Relaxed structures from a DFT study of B on In's site at the I2 stacking fault on (0001) in InN (P63mc)

They can include metastable forms and reference structures, such as a clean host or a free molecule. Learned potentials proposed many of the starting structures, and made any amorphous part.

A guest at one site (BIn95N96), relaxed in r2SCAN:
192
Lattice="10.6427 -6.1446 0 0 12.2892 0 -1.7738 -1.0241 22.9259" pbc="T T T"
In 5.324 -3.074 -0.002
In 8.873 -3.094 0.024
In 3.53 0.008 0.025
In 7.097 -0.001 0.01
In 1.773 3.051 0.025
In 5.322 3.071 -0.002
In 8.887 3.084 0.024
In 0.002 6.145 -0.002
In 3.55 6.144 0.01
In 7.116 6.152 0.024
In 1.759 9.229 0.024
N 0.002 0 2.097
N 5.328 -3.075 2.168
N 8.88 -3.121 2.206
N 3.504 0.015 2.207
N 7.098 0 2.188
N 1.767 3.024 2.207
N 5.319 3.069 2.169
N 8.908 3.103 2.206
N 0.002 6.149 2.168
N 3.55 6.144 2.188
N 7.143 6.16 2.206
N 1.739 9.248 2.206
In 3.554 -2.051 2.854
In 7.113 -2.064 2.868
In 5.303 1.018 2.868
In 8.876 1.044 2.868
In 0.002 4.1 2.854
In 3.535 4.081 2.868
In 7.094 4.094 2.854
In 1.771 7.189 2.868
In 5.344 7.162 2.868
In 8.952 -5.168 2.96
In 1.695 0.977 2.96
In 0.002 10.333 2.96
N 3.568 -2.059 5.014
N 7.161 -2.097 5.038
N 5.249 0.993 5.038
N 8.882 1.104 5.038
N 3.486 4.047 5.038
N 0.002 4.117 5.014
N 7.079 4.085 5.014
N 5.398 7.137 5.038
N 1.766 7.248 5.038
N 9.262 -5.346 5.17
N 1.386 0.798 5.17
N 0.002 10.691 5.17
In 8.956 -3.174 5.706
In 5.343 -3.084 5.712
B 0.003 0 5.73
In 3.42 -0.023 5.706
In 7.098 0 5.697
In 1.691 2.971 5.706
In 5.305 3.061 5.712
In 8.917 3.196 5.706
In 3.55 6.144 5.697
In 7.228 6.121 5.706
In 0.002 6.166 5.712
In 1.731 9.34 5.706
N 0.002 -0.001 7.399
N 5.333 -3.078 7.874
N 8.888 -3.081 7.861
N 3.535 -0.01 7.861
N 7.098 -0.001 7.861
N 1.76 3.064 7.861
N 5.314 3.067 7.874
N 8.87 3.09 7.861
N 3.55 6.144 7.861
N 7.113 6.134 7.861
N 0.002 6.155 7.874
N 1.777 9.234 7.861
In 8.938 -5.159 8.437
In 1.709 0.985 8.437
In 0.002 10.317 8.437
In 3.56 -2.054 8.566
In 7.115 -2.055 8.55
In 5.309 1.011 8.55
In 8.868 1.042 8.55
In 0.002 4.108 8.566
In 3.532 4.089 8.55
In 7.087 4.09 8.567
In 1.779 7.186 8.55
In 5.338 7.156 8.55
N 8.902 -5.139 10.636
N 1.744 1.006 10.636
N 0.002 10.276 10.636
N 3.557 -2.053 10.737
N 7.11 -2.052 10.727
N 5.314 1.014 10.727
N 8.867 1.037 10.726
N 0.002 4.105 10.737
N 3.537 4.093 10.727
N 7.089 4.091 10.737
N 1.78 7.18 10.727
N 5.333 7.159 10.726
In 7.127 -4.114 11.393
In 1.773 -1.023 11.402
In 5.333 -1.033 11.438
In 8.873 -1.012 11.437
In 0.002 2.044 11.402
In 3.519 2.03 11.393
In 7.085 2.043 11.437
In 1.773 5.132 11.438
In 5.313 5.112 11.437
In 8.874 5.122 11.402
In 0.002 8.226 11.393
In 3.562 8.188 11.437
N 7.11 -4.104 13.58
N 1.774 -1.023 13.584
N 5.327 -1.029 13.614
N 8.872 -1.018 13.612
N 0.002 2.045 13.584
N 3.534 2.039 13.578
N 7.091 2.045 13.614
N 1.774 5.125 13.614
N 5.318 5.116 13.614
N 8.873 5.121 13.584
N 0.002 8.207 13.58
N 3.555 8.19 13.612
In 5.336 -3.081 14.306
In 8.875 -3.072 14.301
In 0.002 0 14.298
In 3.547 -0.004 14.304
In 7.097 -0.002 14.321
In 1.772 3.072 14.304
In 5.308 3.063 14.303
In 8.869 3.075 14.301
In 3.548 6.145 14.321
In 7.098 6.141 14.301
In 0.001 6.159 14.306
In 1.779 9.22 14.301
N 5.325 -3.075 16.481
N 8.872 -3.071 16.476
N 0.003 0 16.473
N 3.55 0 16.479
N 7.097 -0.003 16.492
N 1.776 3.072 16.479
N 5.315 3.067 16.477
N 8.87 3.071 16.475
N 0.001 6.147 16.481
N 3.547 6.146 16.492
N 7.096 6.144 16.475
N 1.778 9.216 16.476
In 7.1 -4.096 17.18
In 1.776 -1.026 17.178
In 5.321 -1.027 17.186
In 8.873 -1.025 17.189
In 0.001 2.049 17.178
In 3.546 2.046 17.191
In 7.093 2.049 17.178
In 1.773 5.12 17.186
In 5.322 5.116 17.178
In 8.872 5.12 17.173
In 0.004 8.195 17.18
In 3.55 8.194 17.189
N 8.871 5.12 19.345
N 7.099 -4.093 19.352
N 1.778 -1.028 19.351
N 5.322 -1.025 19.362
N 8.872 -1.025 19.367
N 3.548 2.047 19.368
N 7.092 2.048 19.351
N 0 2.052 19.351
N 1.774 5.119 19.362
N 5.321 5.116 19.351
N 0.006 8.192 19.352
N 3.549 8.193 19.367
In 0.005 0.001 20.041
In 8.87 3.069 20.04
In 7.094 6.145 20.04
In 5.328 -3.074 20.065
In 8.871 -3.076 20.068
In 3.546 -0.005 20.065
In 7.095 0.004 20.062
In 1.77 3.071 20.065
In 5.325 3.073 20.068
In 0.003 6.149 20.065
In 3.552 6.14 20.062
In 1.773 9.218 20.068
N 5.334 -3.076 22.241
N 8.871 -3.081 22.247
N 0.004 0.001 22.206
N 3.542 -0.008 22.241
N 7.094 0.01 22.239
N 1.765 3.069 22.241
N 5.33 3.076 22.246
N 8.871 3.069 22.206
N 3.557 6.137 22.239
N 7.095 6.145 22.206
N 0.004 6.155 22.241
N 1.768 9.221 22.247
In 8.871 5.12 22.884

A guest at one site (BIn95N96), relaxed in r2SCAN:
192
Lattice="10.6427 -6.1446 0 0 12.2892 0 -1.7738 -1.0241 22.9259" pbc="T T T"
N 0.063 0.036 1.979
N 5.336 -3.057 2.138
N 8.886 -3.06 2.136
N 3.551 0.027 2.075
N 7.114 0.01 2.149
N 1.799 3.061 2.075
N 5.346 3.086 2.149
N 8.893 3.087 2.129
N 0.021 6.149 2.138
N 3.566 6.156 2.149
N 7.12 6.158 2.129
N 1.793 9.226 2.136
In 8.922 -5.123 2.776
In 3.561 -2.022 2.81
In 7.113 -2.041 2.837
In 1.788 1.032 2.822
In 5.33 1.031 2.818
In 8.892 1.038 2.833
In 0.029 4.095 2.81
In 3.558 4.1 2.818
In 7.121 4.111 2.833
In 1.789 7.181 2.837
In 5.345 7.182 2.833
In 0.025 10.288 2.776
N 8.892 -5.121 4.959
N 3.557 -2.034 4.984
N 7.106 -2.043 5.006
N 1.783 1.029 4.988
N 5.326 1.026 4.99
N 8.881 1.031 5.002
N 0.017 4.098 4.984
N 3.552 4.099 4.99
N 7.106 4.103 5.002
N 1.784 7.176 5.006
N 5.333 7.176 5.002
N 0.011 10.261 4.959
In 5.327 -3.064 5.695
In 8.884 -3.075 5.681
In 0.01 0.006 5.697
In 3.556 0.006 5.7
In 7.104 0.008 5.697
In 1.783 3.076 5.7
In 5.329 3.077 5.689
In 8.889 3.083 5.685
In 0.01 6.145 5.695
In 3.559 6.148 5.697
In 7.115 6.156 5.685
In 1.779 9.231 5.681
N 5.32 -3.07 7.867
N 8.869 -3.072 7.856
N 0 0 7.865
N 3.545 0 7.869
N 7.094 0.004 7.87
N 1.772 3.071 7.869
N 5.318 3.071 7.861
N 8.873 3.072 7.859
N 0.001 6.143 7.867
N 3.55 6.142 7.87
N 7.098 6.148 7.859
N 1.774 9.217 7.856
In 8.868 -5.118 8.568
In 3.545 -2.05 8.571
In 7.095 -2.047 8.569
In 1.773 1.023 8.575
In 5.318 1.025 8.574
In 8.871 1.025 8.571
In -0.003 4.096 8.571
In 3.546 4.093 8.574
In 7.095 4.096 8.556
In 1.775 7.168 8.569
In 5.323 7.17 8.571
In 0.002 10.239 8.568
N 8.856 -5.124 10.743
N 3.536 -2.056 10.748
N 7.081 -2.049 10.749
N 1.761 1.017 10.75
N -0.013 4.09 10.748
N 7.08 4.088 10.733
N 1.766 7.157 10.749
N -0.009 10.232 10.743
N 5.304 1.018 10.751
N 8.864 1.016 10.752
N 3.534 4.084 10.751
N 5.312 7.168 10.752
In 7.083 2.04 11.449
In 5.308 5.114 11.449
In 8.854 5.112 11.44
In 7.087 -4.097 11.463
In 1.762 -1.033 11.456
In 5.304 -1.029 11.465
In 8.857 -1.035 11.466
In -0.014 2.042 11.456
In 3.53 2.038 11.473
In 1.761 5.108 11.465
In -0.004 8.186 11.463
In 3.532 8.187 11.466
N 7.085 -4.099 13.643
N 8.85 -1.053 13.648
N 1.747 -1.032 13.628
N 5.286 -1.032 13.646
N -0.02 2.029 13.628
N 7.072 2.027 13.624
N 1.749 5.094 13.646
N 5.292 5.111 13.624
N 8.84 5.104 13.609
N -0.007 8.185 13.643
N 3.513 8.19 13.648
N 3.516 2.03 13.656
In 5.3 -3.087 14.339
In -0.035 -0.02 14.324
In 7.073 -0.02 14.339
In 5.301 3.061 14.327
In 8.845 3.06 14.327
In -0.023 6.133 14.339
In 3.519 6.136 14.339
In 7.073 6.13 14.327
In 8.869 -3.101 14.376
In 3.505 -0.02 14.369
In 1.736 3.046 14.369
In 1.749 9.232 14.376
N 5.291 -3.091 16.509
N -0.071 -0.041 16.473
N 7.071 -0.044 16.512
N 8.838 3.046 16.482
N 5.302 3.061 16.495
N -0.031 6.128 16.509
N 3.498 6.146 16.512
N 7.056 6.131 16.482
N 8.901 -3.137 16.568
N 3.474 -0.026 16.555
N 1.714 3.022 16.555
N 1.734 9.277 16.568
In 7.07 -4.121 17.19
In 8.853 -1.07 17.212
In 5.277 -1.043 17.198
In 3.537 2.042 17.196
In 7.076 2.02 17.189
In 1.736 5.091 17.198
In 5.288 5.118 17.189
In 8.817 5.091 17.248
In -0.034 8.183 17.19
In 3.5 8.202 17.212
In 1.658 -0.963 17.317
In -0.005 1.917 17.317
N 7.078 -4.105 19.355
N 8.883 -1.149 19.385
N 5.252 -1.039 19.367
N 7.078 1.976 19.353
N 3.569 2.061 19.356
N 1.726 5.068 19.367
N 5.25 5.141 19.353
N 8.802 5.082 19.355
N -0.016 8.182 19.355
N 3.446 8.267 19.385
N 1.455 -0.707 19.568
N 0.115 1.613 19.568
In 7.088 -0.068 20.042
In 5.343 3.085 20.031
In 8.841 3.086 20.004
In 7.093 6.114 20.004
In 3.485 6.172 20.042
In 8.92 -3.241 20.07
In 5.295 -3.089 20.051
In 3.519 0.041 20.069
In 1.795 3.027 20.069
In -0.028 6.13 20.051
In 1.654 9.346 20.07
B 0.455 0.263 20.242
N 0.154 0.089 21.745
N 5.333 -3.061 22.214
N 8.895 -3.086 22.218
N 3.587 0.025 22.223
N 7.121 0.003 22.209
N 1.816 3.094 22.223
N 5.354 3.091 22.2
N 8.902 3.086 22.182
N 0.015 6.149 22.214
N 3.563 6.165 22.209
N 7.124 6.166 22.182
N 1.775 9.246 22.218
In -1.674 -0.966 22.678
In 1.782 -0.979 22.826
In 0.043 2.033 22.826
In 3.552 -4.075 22.895
In 7.104 -4.092 22.897
In 5.347 -1.016 22.91
In 3.591 2.073 22.913
In 7.128 2.066 22.884
In -1.753 5.114 22.895
In 1.794 5.138 22.91
In 5.353 5.14 22.884
In 0.008 8.198 22.897

A guest at one site (BIn95N96), relaxed in r2SCAN:
192
Lattice="10.6427 -6.1446 0 0 12.2892 0 -1.7738 -1.0241 22.9259" pbc="T T T"
N 0.029 0.014 2.049
N 3.521 0.014 2.048
N 1.774 3.039 2.048
N 5.318 -3.071 2.131
N 8.867 -3.072 2.136
N 7.091 0.001 2.131
N 5.324 3.072 2.136
N 8.874 3.073 2.132
N 0.001 6.138 2.131
N 3.548 6.137 2.131
N 7.1 6.145 2.132
N 1.775 9.212 2.136
In 8.89 -5.129 2.799
In 3.544 -2.029 2.799
In 7.093 -2.048 2.828
In 1.775 1.023 2.829
In 5.302 1.015 2.799
In 8.869 1.022 2.825
In 0.017 4.081 2.799
In 3.532 4.081 2.799
In 7.098 4.096 2.828
In 1.775 7.164 2.828
In 5.321 7.167 2.825
In 0.005 10.26 2.799
N 8.877 -5.126 4.977
N 3.549 -2.041 4.977
N 7.096 -2.049 4.999
N 1.775 1.023 4.995
N 5.315 1.018 4.977
N 8.869 1.022 4.997
N 0.009 4.091 4.977
N 3.541 4.091 4.977
N 7.094 4.094 4.999
N 1.775 7.167 4.999
N 5.321 7.167 4.997
N 0.001 10.248 4.977
In 5.318 -3.072 5.689
In 8.874 -3.076 5.681
In 0.001 -0.002 5.698
In 3.55 -0.002 5.699
In 7.091 0.001 5.693
In 1.775 3.072 5.699
In 5.316 3.067 5.682
In 8.874 3.072 5.688
In 0.001 6.139 5.689
In 3.548 6.137 5.693
In 7.1 6.146 5.688
In 1.775 9.22 5.681
N 5.323 -3.075 7.863
N 8.871 -3.072 7.858
N 0.002 -0.001 7.868
N 3.55 -0.002 7.87
N 7.094 0 7.868
N 1.775 3.072 7.87
N 5.318 3.068 7.859
N 8.871 3.07 7.862
N 0 6.144 7.863
N 3.549 6.14 7.868
N 7.096 6.144 7.862
N 1.777 9.215 7.858
In 8.868 -5.12 8.566
In 3.55 -2.053 8.569
In 7.096 -2.05 8.569
In 1.776 1.023 8.57
In 5.322 1.024 8.577
In 8.87 1.023 8.572
In -0.001 4.098 8.569
In 3.55 4.093 8.577
In 7.093 4.093 8.56
In 1.774 7.167 8.569
In 5.323 7.167 8.572
In 0.002 10.236 8.566
N 8.867 -5.12 10.743
N 3.553 -2.054 10.746
N 1.777 1.024 10.746
N 0 4.101 10.746
N 7.09 4.091 10.741
N 0.001 10.236 10.743
N 7.094 -2.051 10.753
N 5.322 1.025 10.758
N 8.872 1.022 10.754
N 3.551 4.093 10.758
N 1.772 7.166 10.753
N 5.322 7.169 10.754
In 1.778 -1.029 11.445
In 0 2.051 11.445
In 8.866 5.116 11.441
In 7.098 -4.099 11.469
In 5.321 -1.024 11.465
In 8.868 -1.028 11.465
In 3.545 2.045 11.473
In 7.099 2.048 11.465
In 1.775 5.117 11.465
In 5.325 5.121 11.465
In 0.001 8.194 11.469
In 3.545 8.19 11.465
N 1.777 -1.028 13.615
N 5.315 -1.02 13.648
N 8.867 -1.035 13.648
N 0 2.049 13.615
N 7.105 2.05 13.648
N 1.776 5.109 13.648
N 5.329 5.125 13.648
N 8.867 5.117 13.612
N 3.539 8.193 13.648
N 7.103 -4.103 13.654
N 3.54 2.042 13.657
N 0.001 8.199 13.654
In 5.322 -3.075 14.339
In 0 -0.002 14.298
In 7.095 -0.002 14.349
In 5.322 3.07 14.34
In 0 6.143 14.339
In 3.548 6.142 14.349
In 8.886 -3.086 14.363
In 3.53 -0.011 14.364
In 1.757 3.059 14.364
In 8.871 3.091 14.363
In 7.114 6.134 14.363
In 1.772 9.235 14.363
N 0 -0.002 16.436
N 5.318 -3.072 16.509
N 8.906 -3.106 16.545
N 3.502 -0.018 16.546
N 7.095 -0.002 16.527
N 1.737 3.039 16.546
N 5.326 3.073 16.51
N 8.878 3.118 16.545
N 0 6.138 16.509
N 3.548 6.142 16.527
N 7.141 6.126 16.545
N 1.765 9.262 16.545
In 7.093 -4.097 17.194
In 5.301 -1.02 17.208
In 8.874 -1.047 17.208
In 3.551 2.048 17.194
In 7.111 2.061 17.208
In 1.769 5.098 17.208
In 5.342 5.125 17.208
In 0 8.187 17.194
In 3.532 8.205 17.208
In 1.693 -0.98 17.299
In 0 1.953 17.299
In 8.95 5.165 17.299
N 7.079 -4.089 19.354
N 8.879 -1.106 19.378
N 5.247 -0.995 19.378
N 3.564 2.056 19.354
N 7.16 2.095 19.378
N 1.764 5.038 19.378
N 5.396 5.15 19.378
N 0 8.172 19.354
N 3.484 8.239 19.378
N -1.383 -0.801 19.51
N 1.384 -0.801 19.509
N 0 1.596 19.509
In 8.916 -3.198 20.046
In 5.303 -3.064 20.048
In 3.417 0.019 20.046
In 7.095 -0.002 20.038
In 1.727 2.946 20.046
In 5.34 3.081 20.048
In 8.953 3.173 20.047
In 0 6.121 20.048
In 3.548 6.142 20.038
In 7.226 6.164 20.047
In 1.691 9.317 20.046
B 0 -0.002 20.071
N 0 -0.002 21.74
N 5.315 -3.071 22.21
N 8.871 -3.09 22.202
N 3.533 0.005 22.202
N 7.096 -0.002 22.202
N 1.773 3.054 22.202
N 5.328 3.074 22.21
N 8.883 3.08 22.203
N 0 6.135 22.21
N 3.548 6.143 22.202
N 7.111 6.15 22.203
N 1.761 9.224 22.202
In -1.706 -0.987 22.781
In 1.707 -0.987 22.78
In 0 1.968 22.78
In 7.088 -4.094 22.897
In 5.308 -1.018 22.886
In 8.869 -1.042 22.887
In 3.556 2.051 22.897
In 7.109 2.054 22.887
In 1.774 5.103 22.886
In 5.335 5.126 22.887
In 0.001 8.182 22.897
In 3.535 8.199 22.887

A guest at one site (BIn95N96), relaxed in r2SCAN:
192
Lattice="10.6427 -6.1446 0 0 12.2892 0 -1.7738 -1.0241 22.9259" pbc="T T T"
In 8.989 -3.2 0.007
In 8.848 3.119 0.006
In 7.124 6.105 0.006
In 1.722 9.386 0.007
B 10.188 5.883 0.178
N 10.489 6.057 1.682
N 3.519 -0.021 2.118
N 7.08 -0.02 2.146
N 1.741 3.06 2.118
N 5.288 3.054 2.137
N 3.522 6.143 2.146
N 5.31 -3.082 2.151
N 8.868 -3.101 2.154
N 8.827 3.052 2.16
N -0.015 6.141 2.151
N 7.055 6.12 2.16
N 1.748 9.232 2.154
In 1.674 0.968 2.614
In 8.861 -5.164 2.762
In 3.539 -2.051 2.833
In 7.091 -2.068 2.832
In 5.289 1.005 2.82
In 8.849 1.007 2.846
In -0.008 4.092 2.833
In 3.514 4.08 2.82
In 7.052 4.072 2.85
In 1.753 7.177 2.832
In 5.296 7.161 2.846
In -0.043 10.258 2.762
N 1.712 0.989 4.842
N 8.866 -5.147 4.937
N -0.025 10.253 4.937
N 3.531 -2.059 4.998
N 7.082 -2.062 5
N 5.297 1.011 4.991
N 8.851 1.014 5.012
N -0.018 4.089 4.998
N 3.523 4.083 4.991
N 7.071 4.084 5.011
N 1.754 7.166 5
N 5.302 7.16 5.012
In 3.495 0.004 5.639
In 1.75 3.026 5.639
In 5.304 -3.078 5.699
In 8.856 -3.097 5.672
In -0.014 -0.007 5.684
In 7.071 -0.012 5.696
In 5.295 3.058 5.695
In 8.858 3.069 5.68
In -0.014 6.134 5.699
In 3.525 6.131 5.696
In 7.086 6.138 5.68
In 1.745 9.22 5.672
N 8.861 -3.084 7.846
N -0.008 -0.003 7.85
N 3.524 0.002 7.822
N 1.763 3.053 7.822
N 1.758 9.217 7.846
N 5.312 -3.075 7.867
N 7.083 -0.005 7.865
N 5.309 3.066 7.863
N 8.864 3.07 7.852
N -0.008 6.139 7.867
N 3.536 6.138 7.865
N 7.09 6.143 7.852
In 3.534 -2.044 8.547
In -0.004 4.084 8.547
In 8.861 -5.125 8.563
In 7.092 -2.055 8.561
In 1.765 1.02 8.563
In 5.301 1.015 8.552
In 8.859 1.021 8.561
In 3.528 4.085 8.552
In 7.086 4.092 8.554
In 1.765 7.171 8.561
In 5.313 7.163 8.561
In -0.009 10.238 8.563
N 8.872 -5.12 10.737
N 3.551 -2.044 10.728
N 7.103 -2.048 10.739
N 1.775 1.026 10.738
N 5.317 1.021 10.732
N 8.869 1.027 10.739
N 0.004 4.099 10.728
N 3.542 4.096 10.732
N 7.094 4.097 10.732
N 1.777 7.177 10.739
N 5.323 7.169 10.739
N 0.001 10.245 10.737
In 7.098 -4.095 11.446
In 1.779 -1.024 11.445
In 5.327 -1.025 11.447
In 7.091 2.048 11.444
In 0.001 2.054 11.445
In 3.551 2.051 11.449
In 1.774 5.128 11.447
In 5.319 5.119 11.444
In 8.867 5.121 11.444
In 0.001 8.196 11.446
In 8.875 -1.021 11.451
In 3.552 8.199 11.451
N 7.108 -4.09 13.621
N 1.79 -1.021 13.621
N 5.34 -1.02 13.626
N 8.883 -1.014 13.632
N 0.01 2.062 13.621
N 3.563 2.058 13.628
N 7.103 2.057 13.622
N 1.785 5.137 13.626
N 5.332 5.125 13.622
N 8.88 5.128 13.619
N 0.01 8.202 13.621
N 3.562 8.202 13.632
In 5.341 -3.067 14.341
In 8.876 -3.065 14.337
In 0.015 0.01 14.315
In 3.565 0.006 14.325
In 7.109 0.014 14.339
In 1.787 3.086 14.325
In 5.338 3.083 14.344
In 8.88 3.08 14.326
In 0.013 6.161 14.341
In 3.565 6.152 14.339
In 7.106 6.152 14.326
In 1.782 9.221 14.337
N 5.357 -3.069 16.517
N 8.876 -3.064 16.511
N 0.028 0.018 16.478
N 3.578 0.009 16.494
N 7.119 0.028 16.515
N 1.796 3.096 16.494
N 5.352 3.091 16.522
N 8.888 3.092 16.493
N 0.019 6.176 16.517
N 3.583 6.153 16.515
N 7.121 6.153 16.493
N 1.783 9.22 16.511
In 7.121 -4.112 17.238
In 1.796 -1.008 17.189
In 5.35 -1.015 17.202
In 8.892 -1.012 17.201
In 0.024 2.061 17.189
In 3.567 2.061 17.188
In 7.132 2.076 17.231
In 1.795 5.143 17.202
In 5.363 5.14 17.231
In 8.902 5.141 17.186
In -0.001 8.224 17.238
In 3.569 8.208 17.201
N 1.812 -1.009 19.345
N 0.031 2.076 19.345
N 8.939 5.162 19.335
N 7.135 -4.156 19.431
N 5.371 -1.024 19.375
N 8.9 -1.006 19.37
N 3.566 2.06 19.356
N 7.154 2.1 19.417
N 5.395 5.148 19.418
N 1.798 5.166 19.375
N 3.577 8.212 19.37
N -0.032 8.259 19.431
In 5.369 -3.081 20.074
In 8.902 -3.061 20.052
In 0.051 0.031 20.11
In 3.581 0.003 20.051
In 7.133 0.03 20.06
In 1.792 3.101 20.051
In 5.332 3.079 20.058
In 0.015 6.192 20.074
In 3.592 6.164 20.06
In 1.799 9.242 20.052
In 8.874 3.204 20.179
In 7.211 6.084 20.179
N 5.422 -3.146 22.247
N 8.885 -3.061 22.217
N 0.066 0.039 22.217
N 3.619 -0.02 22.216
N 7.143 0.054 22.229
N 1.791 3.145 22.216
N 5.3 3.061 22.218
N 3.617 6.161 22.229
N -0.014 6.271 22.247
N 1.791 9.226 22.217
N 8.754 3.508 22.431
N 7.414 5.829 22.431
In 3.574 -4.079 22.913
In 5.384 -1.05 22.904
In 1.776 -0.992 22.865
In 0.028 2.036 22.865
In 3.526 2.037 22.894
In -1.746 5.136 22.913
In 1.781 5.189 22.904

A guest at one site (BIn95N96), relaxed in r2SCAN:
192
Lattice="10.6427 -6.1446 0 0 12.2892 0 -1.7738 -1.0241 22.9259" pbc="T T T"
B 0.002 0 0.007
N 0.002 0 1.677
N 5.33 -3.076 2.146
N 8.884 -3.082 2.139
N 3.534 -0.007 2.139
N 7.097 0 2.139
N 1.762 3.063 2.139
N 5.316 3.068 2.147
N 8.872 3.089 2.139
N 3.549 6.144 2.139
N 7.112 6.138 2.139
N 0.002 6.152 2.146
N 1.774 9.233 2.139
In 8.938 -5.159 2.717
In 1.708 0.985 2.717
In 0.002 10.319 2.717
In 3.557 -2.053 2.834
In 7.11 -2.056 2.823
In 5.309 1.016 2.823
In 8.87 1.04 2.823
In 0.002 4.106 2.834
In 3.535 4.089 2.823
In 7.089 4.092 2.834
In 1.776 7.184 2.823
In 5.337 7.161 2.823
N 8.899 -5.136 4.911
N 1.748 1.008 4.911
N 0.002 10.273 4.911
N 7.101 -2.05 4.994
N 3.552 -2.05 4.998
N 5.318 1.021 4.994
N 8.871 1.029 4.993
N 0.002 4.1 4.998
N 3.544 4.094 4.994
N 7.094 4.095 4.998
N 1.776 7.174 4.994
N 5.327 7.166 4.993
In 5.326 -3.073 5.69
In 8.875 -3.092 5.662
In 0.002 0 5.691
In 3.529 0.007 5.662
In 7.097 0.001 5.689
In 1.771 3.051 5.662
In 5.32 3.071 5.69
In 8.887 3.086 5.661
In 0.002 6.148 5.69
In 3.55 6.144 5.689
In 7.117 6.152 5.661
In 1.76 9.231 5.661
N 8.871 -3.079 7.84
N 3.541 0.004 7.84
N 1.774 3.063 7.84
N 8.879 3.077 7.839
N 7.105 6.15 7.839
N 1.769 9.221 7.84
N 5.324 -3.072 7.861
N 0.003 0.001 7.857
N 7.096 0.002 7.861
N 5.323 3.072 7.86
N 0.003 6.145 7.861
N 3.55 6.144 7.861
In 3.546 -2.046 8.548
In 0.001 4.092 8.548
In 7.101 4.099 8.543
In 8.871 -5.119 8.562
In 7.102 -2.049 8.556
In 1.776 1.025 8.566
In 5.317 1.022 8.556
In 8.871 1.029 8.555
In 3.544 4.092 8.556
In 1.777 7.174 8.556
In 5.328 7.167 8.555
In 0.003 10.24 8.562
N 8.871 -5.119 10.737
N 3.551 -2.05 10.731
N 7.1 -2.046 10.736
N 1.775 1.024 10.743
N 5.317 1.022 10.736
N 8.871 1.027 10.737
N 0.001 4.099 10.731
N 3.544 4.093 10.736
N 7.097 4.097 10.725
N 1.779 7.17 10.736
N 5.326 7.167 10.736
N 0.003 10.241 10.737
In 7.097 -4.093 11.446
In 1.779 -1.027 11.446
In 5.323 -1.026 11.448
In 7.092 2.048 11.44
In 0.001 2.053 11.446
In 1.774 5.122 11.448
In 5.321 5.116 11.44
In 8.869 5.12 11.44
In 0.005 8.192 11.446
In 8.872 -1.021 11.451
In 3.549 2.048 11.457
In 3.552 8.193 11.451
N 7.098 -4.092 13.623
N 1.779 -1.029 13.624
N 5.323 -1.025 13.63
N 8.871 -1.023 13.635
N 3.549 2.048 13.639
N 7.091 2.048 13.619
N 0 2.053 13.624
N 1.775 5.12 13.63
N 5.32 5.116 13.619
N 8.87 5.12 13.618
N 0.006 8.192 13.623
N 3.55 8.193 13.635
In 5.327 -3.073 14.34
In 8.87 -3.074 14.344
In 0.004 0.001 14.317
In 3.547 -0.004 14.341
In 7.095 0.004 14.338
In 1.771 3.072 14.341
In 5.326 3.074 14.343
In 8.87 3.068 14.316
In 0.003 6.148 14.34
In 3.552 6.14 14.338
In 7.092 6.146 14.316
In 1.773 9.217 14.344
N 5.333 -3.076 16.517
N 8.87 -3.081 16.522
N 0.004 0.001 16.482
N 3.542 -0.008 16.517
N 7.094 0.01 16.515
N 1.765 3.069 16.517
N 5.33 3.076 16.522
N 8.87 3.069 16.482
N 3.557 6.137 16.515
N 7.094 6.145 16.482
N 0.004 6.154 16.517
N 1.768 9.22 16.522
In 7.099 -4.117 17.225
In 1.756 -1.016 17.226
In 5.323 -1.024 17.212
In 8.87 -1.024 17.2
In -0.001 2.027 17.226
In 3.549 2.048 17.2
In 7.113 2.06 17.226
In 1.776 5.12 17.212
In 5.341 5.128 17.226
In 8.87 5.12 17.159
In -0.015 8.205 17.225
In 3.55 8.192 17.2
N 8.87 5.12 19.298
N 7.106 -4.145 19.408
N 1.729 -1.009 19.408
N 5.323 -1.024 19.39
N 8.87 -1.02 19.371
N -0.008 2 19.408
N 3.545 2.045 19.371
N 7.133 2.08 19.408
N 1.776 5.12 19.39
N 5.369 5.136 19.408
N -0.035 8.224 19.407
N 3.553 8.19 19.371
In 5.339 -3.088 20.07
In 8.87 -3.069 20.056
In 3.529 -0.007 20.07
In 7.102 0.021 20.07
In 1.76 3.057 20.07
In 5.32 3.07 20.057
In 3.57 6.138 20.07
In -0.003 6.165 20.07
In 1.778 9.214 20.056
In -0.079 -0.047 20.161
In 8.871 3.165 20.161
In 7.177 6.098 20.162
N 5.387 -3.121 22.24
N 8.87 -3.054 22.217
N 3.475 -0.032 22.24
N 7.107 0.08 22.24
N 1.711 3.023 22.24
N 5.306 3.062 22.217
N 3.624 6.113 22.24
N -0.008 6.224 22.24
N 1.792 9.207 22.217
N -0.389 -0.226 22.372
N 8.871 3.523 22.372
N 7.487 5.919 22.372
In 7.18 -4.199 22.908
In 3.568 -4.107 22.91
In 1.645 -1.046 22.909
In 5.323 -1.024 22.9
In -0.082 1.946 22.908
In 3.531 2.037 22.91
In 7.144 2.172 22.909
In -1.772 5.142 22.91
In 1.775 5.12 22.9
In 5.454 5.099 22.909
In -0.045 8.316 22.909
